Relaxed crystal structures

Al2Te5 (C2/m), relaxed in optB86b-vdW:
{"group": "C2/m", "cell": {"a": 13.583, "b": 4.185, "c": 9.817, "beta": 126.51}, "sites": [["Al", "4i", 0.3742, 0, 0.5983], ["Te", "2a", 0, 0, 0], ["Te", "4i", 0.1818, 0, 0.6111], ["Te", "4i", 0.4059, 0, 0.1209]]}

Mg2Al2Se3S2 (P-3m1), relaxed in optB86b-vdW:
{"group": "P-3m1", "cell": {"a": 3.829, "c": 15.7}, "sites": [["Mg", "2d", "1/3", "2/3", 0.1027], ["Al", "2d", "1/3", "2/3", 0.6754], ["Se", "1a", 0, 0, 0], ["Se", "2d", "1/3", "2/3", 0.3949], ["S", "2d", "1/3", "2/3", 0.8141]]}

Mg2Al2S5 (P-3m1), relaxed in optB86b-vdW:
{"group": "P-3m1", "cell": {"a": 3.693, "c": 15.214}, "sites": [["Mg", "2d", "1/3", "2/3", 0.0994], ["Al", "2d", "1/3", "2/3", 0.6684], ["S", "1a", 0, 0, 0], ["S", "2d", "1/3", "2/3", 0.3954], ["S", "2d", "1/3", "2/3", 0.811]]}

AlAsO3 (R-3), relaxed in optB86b-vdW:
{"group": "R-3", "cell": {"a": 4.798, "c": 18.983}, "sites": [["Al", "6c", 0, 0, 0.1667], ["As", "6c", 0, 0, 0.4009], ["O", "18f", 0.0003, 0.3391, 0.5551]]}

Al2Te3 (Pmmn), relaxed in optB86b-vdW:
{"group": "Pmmn", "origin": 2, "cell": {"a": 12.893, "b": 4.13, "c": 6.143}, "sites": [["Al", "4f", 0.1024, 0.25, 0.0352], ["Te", "4f", 0.9179, 0.25, 0.245], ["Te", "2a", 0.25, 0.25, 0.3135]]}

Al2Te2S (Pmmn), relaxed in optB86b-vdW:
{"group": "Pmmn", "origin": 2, "cell": {"a": 12.114, "b": 4.079, "c": 5.859}, "sites": [["Al", "4f", 0.1092, 0.25, 0.0393], ["Te", "4f", 0.9135, 0.25, 0.2566], ["S", "2a", 0.25, 0.25, 0.2779]]}
